Relaxed structures: In0.3125Al0.6875P/GaAs0.8125P0.1875 on GaAs(001)

Each layer is strained to the substrate's lattice, and an alloy is one quasirandom cell.

A superlattice of the two layers (Al15As20Ga24In9P28), relaxed in r2SCAN:
96
Lattice="7.9917 0 0 0 7.9917 0 0 0 33.2957" pbc="T T T"
In 0.029 4.015 0.746
Al 3.967 4.057 0.732
In 3.965 7.935 0.715
In 0.034 7.972 0.741
P 5.891 4.104 2.106
P 2.101 4.005 2.224
P 5.989 7.894 2.194
P 2.007 0 2.313
Al 5.98 5.98 3.533
Al 2.02 2.016 3.575
In 5.969 2.022 3.551
Al 2.012 5.982 3.576
P 4.018 5.994 4.88
P 7.97 5.981 4.857
P 0.09 2.009 4.961
P 3.901 2.001 5.001
Al 4.001 4.03 6.228
Al 7.985 4.024 6.22
Al 4 7.961 6.229
Al 7.985 7.962 6.222
P 1.997 4.108 7.481
P 2.006 7.885 7.504
P 5.981 0.002 7.572
P 5.993 3.995 7.55
In 2.018 2.014 8.894
Al 5.976 2.014 8.9
Al 2.012 5.981 8.889
Al 5.978 5.98 8.886
P 0.008 5.994 10.137
P 3.985 5.897 10.225
P 7.891 1.997 10.258
P 4.098 2.097 10.344
In 0.003 4.035 11.722
Al 3.998 4.033 11.71
In 0.005 7.952 11.721
In 3.995 7.957 11.714
P 5.892 4.121 13.119
P 2.102 4 13.168
P 5.994 7.878 13.221
P 2.002 0.003 13.268
Al 2.017 2.022 14.529
In 5.982 2.028 14.538
Al 2.02 5.976 14.524
Al 5.975 5.973 14.567
P 0.014 5.969 15.834
P 0.105 2.02 15.928
P 3.985 5.989 15.879
P 3.895 2.004 15.953
Ga 0.027 4.023 17.218
Ga 3.973 4.011 17.222
Ga 0.025 7.964 17.176
Ga 3.973 7.978 17.211
As 2.001 4.023 18.649
As 5.995 4.005 18.595
As 1.993 7.965 18.629
As 6.001 7.983 18.578
Ga 1.993 1.995 19.998
Ga 6.003 1.995 19.98
Ga 5.958 5.997 20.017
Ga 2.038 5.998 20.068
As 4.002 1.995 21.377
As 7.989 1.997 21.409
P 4.009 5.995 21.387
As 7.982 5.995 21.415
Ga 4.001 4.039 22.74
Ga 4.002 7.947 22.739
Ga 7.988 3.997 22.817
Ga 7.988 7.99 22.816
As 2.023 4.003 24.182
As 5.97 4.001 24.189
As 2.024 7.982 24.176
As 5.968 7.984 24.183
Ga 2.052 1.992 25.578
Ga 5.939 1.993 25.581
Ga 2.045 5.996 25.595
Ga 5.946 5.996 25.596
P 3.997 1.992 26.932
As 7.989 1.984 26.945
P 3.996 5.995 26.94
As 7.99 6.003 26.954
Ga 3.999 3.989 28.236
Ga 3.998 0.001 28.253
Ga 7.988 3.996 28.331
Ga 7.987 7.987 28.38
As 2.028 3.99 29.672
As 5.962 3.997 29.691
As 2.046 7.988 29.716
As 5.942 7.982 29.734
Ga 2.036 2.012 31.096
Ga 5.95 2.012 31.109
Ga 2.074 5.969 31.095
Ga 5.91 5.969 31.137
As 0.004 1.999 32.432
As 0.018 5.99 32.394
P 3.967 5.891 32.519
As 3.986 2.097 32.562
